Relaxed structures from a DFT study of these cases:
- a single Ni adatom on monolayer WSe2
- a 2-atom Ni cluster on monolayer WSe2
- a 3-atom Ni cluster on monolayer WSe2
- a 4-atom Ni cluster on monolayer WSe2
- a 5-atom Ni cluster on monolayer WSe2
- a 6-atom Ni cluster on monolayer WSe2

They can include metastable forms and reference structures, such as a clean host or a free molecule. Learned potentials proposed many of the starting structures, and made any amorphous part.

A slab (NiSe32W16), relaxed in r2SCAN+rVV10:
49
Lattice="13.1976 0 0 6.5988 11.4295 0 0 0 21.8" pbc="T T F"
Se 11.548 0.949 1.988
Se 1.65 0.953 1.994
Se 4.949 0.97 2.033
Se 8.248 0.953 1.995
Se 3.315 3.8 2.032
Se 6.583 3.801 2.033
Se 9.892 3.807 1.987
Se 13.203 3.807 1.987
Se 4.949 6.666 1.995
Se 8.243 6.663 1.987
Se 11.547 6.667 1.986
Se 14.853 6.663 1.987
Se 6.595 9.527 1.988
Se 9.899 9.531 1.987
Se 13.197 9.531 1.987
Se 16.501 9.527 1.988
W 11.548 2.857 3.648
W 8.248 8.572 3.648
W 14.848 8.572 3.648
W 0 0 3.659
W 9.899 0 3.659
W 8.262 2.845 3.668
W 14.834 2.845 3.667
W 4.949 2.857 3.705
W 6.595 5.732 3.668
W 9.897 5.714 3.652
W 13.199 5.714 3.651
W 16.501 5.732 3.667
W 4.949 8.572 3.659
W 11.548 8.573 3.651
W 9.881 11.424 3.667
W 13.215 11.424 3.667
Se 1.641 0.948 5.336
Se 8.257 0.947 5.336
Se 11.548 0.954 5.319
Se 9.915 3.811 5.32
Se 13.18 3.811 5.319
Se 4.949 6.677 5.336
Se 8.258 6.682 5.32
Se 11.548 6.667 5.314
Se 14.837 6.681 5.319
Se 6.6 9.524 5.319
Se 9.891 9.509 5.319
Se 13.205 9.509 5.319
Se 16.496 9.524 5.319
Se 4.949 0.837 5.391
Se 3.199 3.867 5.391
Se 6.699 3.868 5.391
Ni 4.949 2.857 6.274

A slab (NiSe32W16), relaxed in PBEsol:
49
Lattice="13.0828 0 0 6.5414 11.33 0 0 0 21.6103" pbc="T T F"
Se 11.448 0.94 1.948
Se 9.805 3.774 1.947
Se 13.089 3.773 1.947
Se 8.171 6.605 1.947
Se 11.447 6.609 1.946
Se 14.724 6.605 1.947
Se 6.538 9.444 1.948
Se 9.812 9.449 1.947
Se 13.082 9.449 1.947
Se 16.357 9.443 1.948
Se 1.638 0.945 1.955
Se 8.174 0.946 1.955
Se 4.906 0.965 1.996
Se 3.289 3.766 1.996
Se 6.523 3.766 1.997
Se 4.906 6.607 1.955
W 0.001 0 3.626
W 9.812 0 3.625
W 8.19 2.82 3.636
W 11.447 2.832 3.615
W 14.705 2.82 3.636
W 6.537 5.683 3.636
W 9.811 5.664 3.619
W 13.084 5.664 3.618
W 16.358 5.683 3.636
W 4.906 8.497 3.626
W 8.176 8.498 3.615
W 11.447 8.499 3.618
W 14.719 8.498 3.615
W 9.794 11.325 3.636
W 13.1 11.325 3.636
W 4.906 2.832 3.681
Se 1.627 0.94 5.312
Se 8.185 0.939 5.312
Se 11.447 0.946 5.293
Se 9.831 3.779 5.295
Se 13.064 3.779 5.295
Se 4.906 6.619 5.312
Se 8.188 6.625 5.295
Se 11.448 6.609 5.289
Se 14.706 6.624 5.295
Se 6.543 9.441 5.293
Se 9.805 9.424 5.295
Se 13.09 9.424 5.295
Se 16.352 9.441 5.293
Se 4.906 0.818 5.367
Se 3.162 3.839 5.367
Se 6.65 3.84 5.367
Ni 4.906 2.832 6.256

A slab (NiSe32W16), relaxed in rev-vdW-DF2:
49
Lattice="13.2181 0 0 6.609 11.4472 0 0 0 21.8338" pbc="T T F"
Se 1.655 0.955 1.984
Se 4.957 0.974 2.028
Se 8.259 0.956 1.984
Se 11.566 0.95 1.977
Se 3.322 3.806 2.028
Se 6.592 3.806 2.028
Se 9.907 3.812 1.976
Se 13.225 3.811 1.976
Se 4.957 6.675 1.985
Se 8.255 6.673 1.976
Se 11.565 6.677 1.974
Se 14.878 6.673 1.976
Se 6.605 9.542 1.977
Se 9.914 9.548 1.975
Se 13.218 9.547 1.976
Se 16.527 9.541 1.977
W 0 0 3.663
W 9.913 0 3.662
W 8.276 2.849 3.675
W 14.856 2.849 3.674
W 4.957 2.862 3.72
W 11.566 2.861 3.652
W 6.605 5.742 3.675
W 9.912 5.723 3.655
W 13.219 5.723 3.654
W 16.526 5.742 3.675
W 4.957 8.585 3.663
W 8.261 8.585 3.651
W 11.566 8.587 3.654
W 14.871 8.586 3.652
W 9.895 11.441 3.675
W 13.236 11.441 3.675
Se 11.565 0.955 5.339
Se 9.934 3.819 5.341
Se 13.198 3.819 5.341
Se 8.274 6.694 5.341
Se 11.566 6.678 5.334
Se 14.857 6.693 5.34
Se 6.611 9.538 5.339
Se 9.906 9.52 5.34
Se 13.225 9.52 5.34
Se 16.521 9.539 5.339
Se 4.957 0.828 5.413
Se 1.643 0.949 5.358
Se 8.271 0.948 5.358
Se 3.195 3.878 5.413
Se 6.718 3.878 5.414
Se 4.957 6.688 5.358
Ni 4.957 2.862 6.323

A slab (Ni2Se32W16), relaxed in r2SCAN+rVV10:
50
Lattice="13.1976 0 0 6.5988 11.4295 0 0 0 21.8" pbc="T T F"
Se 11.536 6.68 1.937
Se 14.857 6.68 1.935
Se 13.196 9.539 1.932
Se 4.917 0.954 1.978
Se 8.28 0.955 1.979
Se 3.288 3.794 1.969
Se 6.599 3.795 1.966
Se 9.912 3.794 1.97
Se 13.199 3.814 2.048
Se 4.948 6.664 1.952
Se 8.252 6.661 1.952
Se 6.598 9.53 2.019
Se 9.877 9.553 1.971
Se 16.52 9.552 1.97
Se 11.608 0.958 2.15
Se 1.591 0.958 2.151
W 6.597 0.001 3.61
W 4.94 2.862 3.638
W 8.256 2.864 3.637
W 3.299 5.706 3.613
W 6.598 5.706 3.617
W 9.899 5.706 3.616
W 13.196 5.78 3.61
W 8.268 8.546 3.64
W 18.127 8.546 3.641
W 11.544 8.585 3.604
W 14.849 8.586 3.602
W 11.532 2.939 3.722
W 14.862 2.941 3.724
W 9.911 11.407 3.686
W 16.482 11.407 3.684
W 6.597 11.326 3.802
Se 4.995 0.954 5.3
Se 8.202 0.955 5.298
Se 3.337 3.849 5.339
Se 6.599 3.813 5.291
Se 9.863 3.848 5.339
Se 4.936 6.627 5.283
Se 8.262 6.628 5.284
Se 11.534 6.711 5.271
Se 14.862 6.711 5.268
Se 9.919 9.482 5.311
Se 13.198 9.528 5.266
Se 16.473 9.483 5.31
Se 13.202 4.084 5.438
Se 6.601 9.279 5.388
Ni 13.197 1.934 5.482
Se 1.891 0.879 5.597
Se 11.307 0.876 5.595
Ni 6.6 11.223 6.372

A slab (Ni2Se32W16), relaxed in r2SCAN+rVV10:
50
Lattice="13.1976 0 0 6.5988 11.4295 0 0 0 21.8" pbc="T T F"
Se 11.54 0.949 1.946
Se 1.593 0.985 1.9
Se 8.265 0.969 1.929
Se 13.197 3.819 1.948
Se 11.542 6.646 1.928
Se 4.946 6.668 1.95
Se 3.314 3.796 1.97
Se 6.585 3.79 1.975
Se 9.887 3.816 1.954
Se 8.259 6.688 1.974
Se 14.844 6.676 1.959
Se 6.617 9.519 1.968
Se 16.487 9.522 1.958
Se 4.939 0.926 2.141
Se 9.916 9.545 2.138
Se 13.171 9.54 2.115
W 9.894 0.013 3.621
W 13.186 0.005 3.621
W 8.264 2.846 3.635
W 11.545 2.859 3.607
W 14.838 2.864 3.622
W 6.601 5.714 3.612
W 9.917 5.708 3.634
W 13.182 5.713 3.621
W 16.492 5.709 3.62
W 14.884 8.55 3.649
W 18.149 8.58 3.619
W 3.092 0.116 3.709
W 4.94 2.901 3.683
W 8.205 8.558 3.681
W 6.778 0.09 3.751
W 11.56 8.373 3.751
Ni 11.481 10.517 4.719
Se 11.535 0.96 5.273
Se 3.27 3.835 5.311
Se 9.909 3.804 5.287
Se 13.184 3.817 5.273
Se 6.628 3.854 5.298
Se 8.225 6.621 5.297
Se 14.858 6.639 5.292
Se 4.948 6.668 5.275
Se 6.562 9.537 5.31
Se 16.527 9.529 5.291
Se 8.38 1.013 5.382
Se 1.452 1.066 5.403
Se 11.56 6.524 5.383
Se 13.35 9.436 5.451
Se 5.123 1.195 5.596
Se 9.774 9.259 5.59
Ni 3.242 0.039 6.206

A slab (Ni2Se32W16), relaxed in r2SCAN+rVV10:
50
Lattice="13.1976 0 0 6.5988 11.4295 0 0 0 21.8" pbc="T T F"
Se 4.955 0.949 1.975
Se 8.263 0.945 2.025
Se 1.649 0.955 1.978
Se 3.292 3.81 1.98
Se 6.604 3.807 1.976
Se 9.911 3.801 2.025
Se 13.178 3.8 2.022
Se 4.945 6.673 1.98
Se 8.254 6.664 1.975
Se 11.547 6.667 1.986
Se 14.842 6.67 1.984
Se 6.596 9.524 1.978
Se 9.903 9.522 1.975
Se 13.197 9.525 1.986
Se 16.496 9.546 2.022
Se 11.534 0.96 2.061
W 3.301 0 3.639
W 4.948 2.857 3.639
W 6.599 5.716 3.639
W 16.495 5.716 3.647
W 8.25 8.571 3.639
W 1.659 2.847 3.658
W 8.237 2.864 3.667
W 11.544 2.875 3.702
W 9.902 5.733 3.659
W 13.192 5.729 3.657
W 4.963 8.569 3.658
W 11.548 8.572 3.653
W 14.832 8.57 3.657
W 6.638 11.407 3.661
W 13.183 11.417 3.659
W 16.48 11.424 3.702
Se 1.679 0.946 5.322
Se 4.933 0.954 5.309
Se 3.313 3.81 5.31
Se 6.572 3.825 5.311
Se 4.956 6.655 5.31
Se 8.239 6.681 5.309
Se 11.547 6.676 5.327
Se 14.848 6.667 5.317
Se 6.618 9.502 5.322
Se 9.896 9.525 5.306
Se 13.189 9.521 5.327
Se 11.67 0.882 5.422
Se 8.141 1.005 5.389
Se 9.798 3.876 5.389
Se 13.29 3.87 5.385
Se 16.491 9.415 5.385
Ni 9.878 0.008 6.309
Ni 11.531 2.87 6.309

A slab (Ni2Se32W16, net moment 2 μB), relaxed in r2SCAN+rVV10:
50
Lattice="13.1976 0 0 6.5988 11.4295 0 0 0 21.8" pbc="T T F"
Se 1.651 0.953 1.986
Se 4.947 0.954 1.986
Se 8.25 0.96 1.989
Se 11.547 0.96 1.988
Se 3.3 3.807 1.986
Se 6.601 3.811 1.991
Se 9.899 3.841 2.042
Se 13.197 3.811 1.992
Se 4.957 6.665 1.989
Se 8.276 6.652 2.042
Se 11.521 6.652 2.043
Se 14.839 6.664 1.989
Se 6.606 9.52 1.988
Se 9.899 9.524 1.992
Se 13.191 9.519 1.989
Se 16.497 9.525 1.99
W 0 0 3.647
W 6.596 0 3.647
W 3.299 5.712 3.647
W 3.298 0.001 3.654
W 9.898 0.003 3.653
W 1.65 2.856 3.654
W 4.949 2.857 3.654
W 8.229 2.857 3.664
W 11.567 2.856 3.664
W 6.588 5.698 3.664
W 9.897 5.714 3.742
W 13.206 5.697 3.665
W 4.951 8.571 3.653
W 8.257 8.59 3.664
W 11.537 8.588 3.665
W 14.844 8.57 3.652
Se 8.241 0.94 5.317
Se 11.557 0.94 5.318
Se 1.65 0.953 5.316
Se 4.949 0.954 5.315
Se 3.3 3.809 5.314
Se 6.588 3.804 5.336
Se 13.21 3.802 5.336
Se 4.935 6.667 5.316
Se 14.862 6.666 5.317
Se 6.592 9.539 5.318
Se 9.898 9.54 5.336
Se 13.204 9.538 5.317
Se 16.497 9.525 5.313
Se 9.9 3.698 5.388
Se 8.153 6.724 5.388
Se 11.643 6.722 5.39
Ni 9.896 5.713 6.441
Ni 9.87 5.691 8.601

A slab (Ni2Se32W16), relaxed in PBEsol:
50
Lattice="13.0828 0 0 6.5414 11.33 0 0 0 21.6103" pbc="T T F"
Se 11.44 0.942 1.906
Se 1.583 0.974 1.872
Se 8.192 0.961 1.892
Se 3.285 3.759 1.927
Se 6.529 3.754 1.933
Se 9.801 3.783 1.914
Se 13.081 3.784 1.906
Se 4.903 6.61 1.905
Se 8.19 6.631 1.932
Se 11.441 6.587 1.892
Se 14.713 6.617 1.913
Se 6.563 9.438 1.926
Se 16.344 9.442 1.913
Se 4.894 0.908 2.108
Se 9.837 9.469 2.106
Se 13.049 9.461 2.079
W 9.81 0.013 3.588
W 13.067 0.004 3.592
W 8.193 2.823 3.603
W 11.444 2.834 3.577
W 14.707 2.843 3.592
W 4.896 2.877 3.649
W 6.543 5.664 3.575
W 9.829 5.656 3.603
W 13.07 5.66 3.588
W 16.347 5.658 3.583
W 8.133 8.484 3.647
W 14.758 8.475 3.61
W 17.991 8.506 3.583
W 3.064 0.117 3.692
W 6.723 0.089 3.723
W 11.46 8.296 3.723
Ni 11.381 10.426 4.729
Se 4.904 6.61 5.245
Se 11.431 0.952 5.253
Se 3.24 3.804 5.286
Se 6.572 3.823 5.273
Se 9.823 3.77 5.266
Se 13.068 3.787 5.253
Se 8.152 6.561 5.272
Se 14.73 6.58 5.265
Se 16.385 9.445 5.265
Se 6.502 9.454 5.285
Se 8.313 1.007 5.361
Se 1.423 1.066 5.384
Se 11.46 6.46 5.361
Se 13.248 9.346 5.422
Se 5.082 1.2 5.567
Se 9.678 9.165 5.564
Ni 3.2 0.044 6.197

A slab (Ni2Se32W16), relaxed in rev-vdW-DF2:
50
Lattice="13.2181 0 0 6.609 11.4472 0 0 0 21.8338" pbc="T T F"
Se 1.595 0.987 1.895
Se 8.279 0.971 1.917
Se 11.558 0.95 1.933
Se 9.902 3.822 1.942
Se 13.218 3.825 1.934
Se 4.955 6.678 1.938
Se 11.561 6.654 1.918
Se 14.867 6.688 1.945
Se 16.511 9.537 1.945
Se 3.32 3.799 1.958
Se 6.595 3.794 1.964
Se 8.273 6.7 1.963
Se 6.63 9.535 1.957
Se 4.944 0.926 2.135
Se 9.932 9.564 2.132
Se 13.192 9.555 2.106
W 9.911 0.013 3.625
W 13.202 0.005 3.628
W 8.278 2.851 3.639
W 11.562 2.864 3.611
W 14.858 2.873 3.628
W 6.611 5.723 3.616
W 9.931 5.714 3.639
W 13.206 5.719 3.625
W 16.516 5.717 3.623
W 18.177 8.594 3.622
W 3.092 0.12 3.723
W 4.947 2.907 3.691
W 8.217 8.572 3.689
W 14.911 8.562 3.655
W 6.793 0.091 3.756
W 11.579 8.382 3.756
Ni 11.497 10.535 4.739
Se 11.549 0.963 5.296
Se 3.272 3.843 5.333
Se 9.925 3.809 5.309
Se 13.202 3.825 5.297
Se 6.642 3.862 5.32
Se 8.238 6.627 5.319
Se 14.882 6.645 5.313
Se 4.955 6.679 5.293
Se 16.556 9.545 5.313
Se 6.569 9.553 5.332
Se 8.396 1.015 5.405
Se 1.441 1.075 5.427
Se 11.58 6.531 5.405
Se 13.379 9.446 5.472
Se 5.141 1.207 5.621
Se 9.786 9.259 5.616
Ni 3.242 0.041 6.248

A slab (Ni2Se32W16, net moment 2 μB), relaxed in PBEsol:
50
Lattice="13.0828 0 0 6.5414 11.33 0 0 0 21.6103" pbc="T T F"
Se 1.637 0.945 1.94
Se 4.904 0.945 1.94
Se 8.179 0.955 1.948
Se 11.445 0.955 1.947
Se 3.271 3.774 1.941
Se 6.545 3.779 1.948
Se 13.08 3.779 1.948
Se 4.916 6.605 1.948
Se 14.707 6.605 1.948
Se 6.55 9.434 1.947
Se 9.812 9.438 1.948
Se 13.074 9.434 1.948
Se 16.353 9.442 1.948
Se 9.812 3.815 2.008
Se 8.21 6.59 2.008
Se 11.414 6.59 2.008
W 0.002 0.001 3.611
W 3.271 0.001 3.618
W 6.539 0.001 3.612
W 9.812 0.004 3.619
W 1.636 2.832 3.618
W 4.906 2.832 3.618
W 8.156 2.836 3.634
W 11.469 2.836 3.633
W 6.534 5.645 3.634
W 13.09 5.645 3.634
W 3.271 5.662 3.612
W 4.909 8.496 3.619
W 8.19 8.514 3.633
W 11.434 8.514 3.634
W 14.715 8.496 3.619
W 9.812 5.665 3.725
Se 1.637 0.945 5.288
Se 4.905 0.945 5.288
Se 8.167 0.931 5.292
Se 11.457 0.931 5.292
Se 3.271 3.775 5.288
Se 6.526 3.768 5.315
Se 13.099 3.767 5.315
Se 4.89 6.608 5.292
Se 14.734 6.607 5.293
Se 16.354 9.442 5.288
Se 6.535 9.456 5.292
Se 9.812 9.46 5.315
Se 13.089 9.456 5.293
Se 9.812 3.653 5.376
Se 8.07 6.671 5.376
Se 11.553 6.67 5.376
Ni 9.811 5.664 6.438
Ni 9.788 5.643 8.577

A slab (Ni2Se32W16, net moment 2 μB), relaxed in rev-vdW-DF2:
50
Lattice="13.2181 0 0 6.609 11.4472 0 0 0 21.8338" pbc="T T F"
Se 1.653 0.955 1.971
Se 4.956 0.954 1.971
Se 8.263 0.963 1.978
Se 11.564 0.963 1.977
Se 3.304 3.815 1.971
Se 6.612 3.817 1.976
Se 13.216 3.817 1.976
Se 9.913 3.853 2.037
Se 4.965 6.674 1.978
Se 8.293 6.658 2.037
Se 11.533 6.658 2.037
Se 14.862 6.675 1.978
Se 6.616 9.534 1.977
Se 9.914 9.537 1.976
Se 13.212 9.533 1.978
Se 16.522 9.539 1.98
W 0.002 0.001 3.652
W 3.305 0 3.655
W 6.607 0.001 3.652
W 9.914 0.004 3.658
W 1.653 2.862 3.655
W 4.957 2.862 3.654
W 8.24 2.864 3.67
W 11.588 2.864 3.669
W 3.304 5.721 3.652
W 6.6 5.703 3.67
W 13.227 5.703 3.67
W 4.96 8.583 3.659
W 8.274 8.603 3.669
W 11.553 8.603 3.669
W 14.867 8.584 3.659
W 9.913 5.723 3.763
Se 8.252 0.942 5.339
Se 11.575 0.943 5.339
Se 1.655 0.955 5.334
Se 4.954 0.956 5.334
Se 3.305 3.812 5.334
Se 4.942 6.675 5.34
Se 14.884 6.675 5.34
Se 16.523 9.54 5.336
Se 6.605 9.553 5.339
Se 13.223 9.553 5.34
Se 9.914 3.696 5.417
Se 6.593 3.806 5.36
Se 13.233 3.807 5.36
Se 8.158 6.737 5.416
Se 11.669 6.737 5.416
Se 9.914 9.557 5.36
Ni 9.913 5.723 6.531
Ni 9.897 5.704 8.695

A slab (Ni3Se32W16, net moment 2 μB), relaxed in r2SCAN+rVV10:
51
Lattice="13.1976 0 0 6.5988 11.4295 0 0 0 21.8" pbc="T T F"
Se 11.545 0.95 2.006
Se 1.656 0.984 2.019
Se 4.962 0.961 1.988
Se 8.259 0.952 2.004
Se 3.274 3.795 2.046
Se 6.59 3.804 2.007
Se 9.886 3.811 1.981
Se 13.229 3.798 2.018
Se 4.94 6.662 2.006
Se 8.241 6.663 1.992
Se 11.544 6.67 1.974
Se 14.861 6.675 1.989
Se 6.596 9.516 1.982
Se 9.899 9.52 1.973
Se 13.206 9.528 1.991
Se 16.499 9.535 2.004
W 11.534 2.869 3.642
W 9.898 5.713 3.649
W 13.202 5.741 3.637
W 8.247 8.573 3.649
W 11.547 8.572 3.642
W 6.603 11.413 3.644
W 9.924 11.42 3.638
W 6.601 0.001 3.661
W 4.949 2.837 3.676
W 8.25 2.856 3.665
W 14.838 2.852 3.726
W 6.594 5.712 3.665
W 16.479 5.725 3.676
W 14.85 8.573 3.663
W 18.146 8.574 3.662
W 16.494 11.428 3.681
Se 4.95 0.935 5.333
Se 8.243 0.951 5.333
Se 11.584 0.974 5.333
Se 6.603 3.807 5.329
Se 9.896 3.815 5.32
Se 4.949 6.674 5.328
Se 8.253 6.67 5.314
Se 11.547 6.68 5.307
Se 14.832 6.675 5.333
Se 6.601 9.519 5.319
Se 9.909 9.517 5.307
Se 13.195 9.524 5.316
Se 16.496 9.52 5.333
Se 1.662 0.827 5.372
Se 3.356 3.843 5.401
Se 13.095 3.882 5.372
Ni 14.78 2.817 6.425
Ni 12.848 1.758 7.196
Ni 14.33 2.552 8.654

A slab (Ni3Se32W16), relaxed in r2SCAN+rVV10:
51
Lattice="13.1976 0 0 6.5988 11.4295 0 0 0 21.8" pbc="T T F"
Se 1.613 0.989 1.893
Se 8.285 0.989 1.893
Se 11.548 0.967 1.888
Se 9.881 3.83 1.945
Se 13.214 3.831 1.945
Se 4.949 6.634 1.945
Se 6.601 9.5 1.919
Se 16.495 9.5 1.919
Se 3.353 3.75 2.025
Se 6.545 3.751 2.026
Se 8.242 6.661 1.957
Se 11.548 6.689 1.951
Se 14.854 6.661 1.957
Se 9.904 9.529 2.065
Se 13.192 9.528 2.063
Se 4.949 0.901 2.257
W 8.263 2.854 3.637
W 11.548 2.861 3.581
W 14.833 2.853 3.637
W 3.299 5.702 3.626
W 6.6 5.702 3.626
W 9.912 5.725 3.62
W 13.184 5.726 3.62
W 4.95 8.564 3.593
W 8.201 8.561 3.633
W 14.894 8.561 3.633
W 16.528 11.422 3.561
W 19.766 11.423 3.561
W 3.047 0.002 3.705
W 6.851 0 3.703
W 11.548 8.465 3.743
W 4.949 2.879 3.808
Ni 11.548 10.795 4.842
Se 11.548 0.949 5.228
Se 9.928 3.822 5.269
Se 13.168 3.823 5.268
Se 3.229 3.861 5.342
Se 6.67 3.861 5.342
Se 8.232 6.649 5.284
Se 14.864 6.649 5.283
Se 4.949 6.673 5.275
Se 6.558 9.535 5.268
Se 16.538 9.535 5.267
Se 1.413 1.029 5.363
Se 8.484 1.028 5.361
Se 11.548 6.573 5.354
Se 9.787 9.34 5.48
Se 13.309 9.34 5.481
Se 4.949 1.391 6.102
Ni 3.172 0.067 6.27
Ni 6.726 0.068 6.27

A slab (Ni3Se32W16, net moment 2 μB), relaxed in r2SCAN+rVV10:
51
Lattice="13.1976 0 0 6.5988 11.4295 0 0 0 21.8" pbc="T T F"
Se 1.653 0.965 2.02
Se 4.945 0.966 2.018
Se 8.251 0.967 1.995
Se 11.545 0.968 1.995
Se 3.298 3.794 2.03
Se 6.587 3.791 2.034
Se 9.899 3.796 2.025
Se 13.211 3.79 2.036
Se 8.25 6.648 2.002
Se 11.547 6.647 2.001
Se 4.979 6.679 1.95
Se 14.817 6.679 1.951
Se 6.609 9.534 1.971
Se 9.898 9.519 1.981
Se 13.188 9.534 1.969
Se 16.497 9.542 1.967
W 16.497 5.797 3.596
W 4.954 8.579 3.625
W 8.247 8.569 3.648
W 11.551 8.568 3.646
W 14.842 8.58 3.626
W 9.899 0.005 3.655
W 1.643 2.845 3.704
W 4.956 2.847 3.701
W 8.245 2.843 3.69
W 11.553 2.843 3.691
W 6.585 5.716 3.668
W 9.899 5.707 3.676
W 13.211 5.716 3.668
W 9.9 11.409 3.664
W 13.216 11.423 3.651
W 19.775 11.425 3.652
Se 8.252 0.932 5.339
Se 11.542 0.932 5.341
Se 9.898 3.805 5.348
Se 3.3 3.983 5.298
Se 4.941 6.702 5.305
Se 8.242 6.675 5.324
Se 11.555 6.675 5.324
Se 14.855 6.703 5.304
Se 6.587 9.513 5.307
Se 9.899 9.491 5.319
Se 13.208 9.514 5.307
Se 16.497 9.52 5.294
Se 1.641 0.839 5.373
Se 4.958 0.845 5.372
Se 6.635 3.838 5.417
Se 13.161 3.838 5.421
Ni 1.818 2.811 6.433
Ni 4.781 2.825 6.44
Ni 3.295 2.449 8.16

A slab (Ni3Se32W16, net moment 2 μB), relaxed in r2SCAN+rVV10:
51
Lattice="13.1976 0 0 6.5988 11.4295 0 0 0 21.8" pbc="T T F"
Se 8.235 0.949 2.019
Se 1.627 0.972 1.954
Se 4.962 0.963 2.033
Se 11.536 0.956 1.969
Se 3.323 3.808 2.035
Se 6.589 3.8 2.021
Se 9.901 3.811 1.982
Se 13.214 3.82 2
Se 4.935 6.662 1.994
Se 8.245 6.654 1.971
Se 11.564 6.675 2
Se 14.859 6.673 2.023
Se 6.584 9.516 1.967
Se 9.904 9.495 1.952
Se 13.207 9.544 2.033
Se 16.486 9.515 1.994
W 13.188 0.001 3.626
W 11.553 2.857 3.646
W 9.9 5.718 3.647
W 8.245 8.565 3.626
W 9.831 11.389 3.602
W 1.655 2.845 3.668
W 4.956 2.871 3.705
W 8.267 2.866 3.666
W 3.314 5.719 3.689
W 6.592 5.736 3.652
W 13.204 5.718 3.674
W 11.539 8.582 3.668
W 14.857 8.582 3.688
W 18.143 8.569 3.655
W 13.21 11.428 3.701
W 16.513 11.417 3.651
Se 1.622 0.928 5.305
Se 4.804 0.868 5.306
Se 11.563 0.949 5.307
Se 9.928 3.826 5.319
Se 13.193 3.801 5.324
Se 4.962 6.682 5.34
Se 8.253 6.683 5.307
Se 11.538 6.668 5.323
Se 14.851 6.669 5.346
Se 6.603 9.527 5.295
Se 9.864 9.512 5.306
Se 16.516 9.531 5.338
Se 8.346 0.996 5.372
Se 3.252 3.831 5.419
Se 6.692 3.875 5.374
Se 13.192 9.474 5.416
Ni 6.548 0.148 6.437
Ni 5.061 2.75 6.425
Ni 6.157 1.665 8.137

A slab (Ni3Se32W16, net moment 2 μB), relaxed in r2SCAN+rVV10:
51
Lattice="13.1976 0 0 6.5988 11.4295 0 0 0 21.8" pbc="T T F"
Se 8.299 0.984 1.845
Se 13.195 9.465 1.845
Se 4.948 0.953 1.893
Se 11.57 0.951 1.944
Se 9.9 3.819 1.944
Se 14.86 6.649 1.944
Se 11.541 6.661 1.944
Se 16.501 9.522 1.933
Se 1.706 0.931 2.03
Se 3.346 3.772 2.03
Se 6.539 3.79 1.987
Se 13.218 3.798 1.954
Se 4.946 6.667 1.956
Se 8.236 6.675 1.957
Se 6.598 9.527 1.956
Se 9.885 9.586 1.987
W 13.241 11.404 3.425
W 9.881 0.012 3.581
W 8.235 2.851 3.587
W 11.551 2.856 3.61
W 3.311 5.733 3.631
W 6.584 5.726 3.628
W 9.89 5.719 3.613
W 13.2 5.713 3.61
W 8.231 8.58 3.628
W 11.546 8.587 3.587
W 14.828 8.581 3.581
W 18.142 8.575 3.618
W 6.589 11.411 3.632
W 3.429 0.04 3.683
W 4.979 2.725 3.683
W 14.84 2.862 3.66
Se 8.164 0.951 5.225
Se 13.156 9.598 5.225
Se 11.514 0.95 5.273
Se 1.608 0.978 5.327
Se 3.256 3.833 5.327
Se 6.646 3.814 5.327
Se 9.889 3.802 5.262
Se 13.167 3.828 5.295
Se 4.946 6.682 5.3
Se 8.248 6.668 5.288
Se 11.55 6.679 5.262
Se 14.833 6.698 5.273
Se 6.585 9.52 5.3
Se 9.918 9.481 5.327
Se 16.471 9.539 5.253
Ni 5.47 0.652 5.448
Ni 3.407 0.113 6.37
Ni 4.904 2.708 6.371
Se 5.003 0.921 7.738

A slab (Ni3Se32W16), relaxed in PBEsol:
51
Lattice="13.0828 0 0 6.5414 11.33 0 0 0 21.6103" pbc="T T F"
Se 11.447 0.957 1.845
Se 1.6 0.979 1.86
Se 8.212 0.979 1.86
Se 9.793 3.798 1.903
Se 13.102 3.798 1.903
Se 4.906 6.574 1.903
Se 8.17 6.605 1.914
Se 11.448 6.634 1.915
Se 14.724 6.605 1.914
Se 6.547 9.418 1.876
Se 16.348 9.418 1.876
Se 3.33 3.711 1.987
Se 6.483 3.711 1.987
Se 9.817 9.452 2.028
Se 13.078 9.452 2.029
Se 4.906 0.888 2.207
W 11.447 2.835 3.546
W 16.386 11.32 3.529
W 19.591 11.32 3.529
W 8.191 2.83 3.606
W 14.703 2.83 3.606
W 3.269 5.65 3.591
W 6.543 5.65 3.591
W 9.823 5.676 3.587
W 13.072 5.676 3.588
W 4.906 8.488 3.556
W 8.127 8.486 3.601
W 14.768 8.486 3.601
W 3.024 0.008 3.68
W 6.788 0.008 3.68
W 11.447 8.396 3.711
W 4.906 2.844 3.778
Ni 11.447 10.7 4.842
Se 11.447 0.942 5.205
Se 9.845 3.791 5.246
Se 13.05 3.791 5.246
Se 4.906 6.614 5.246
Se 6.496 9.452 5.244
Se 16.399 9.452 5.244
Se 1.384 1.026 5.34
Se 8.428 1.026 5.34
Se 3.196 3.827 5.318
Se 6.616 3.827 5.318
Se 11.447 6.514 5.327
Se 8.159 6.588 5.261
Se 14.736 6.588 5.261
Se 9.69 9.251 5.457
Se 13.204 9.251 5.456
Se 4.906 1.395 6.075
Ni 3.131 0.071 6.258
Ni 6.681 0.071 6.258
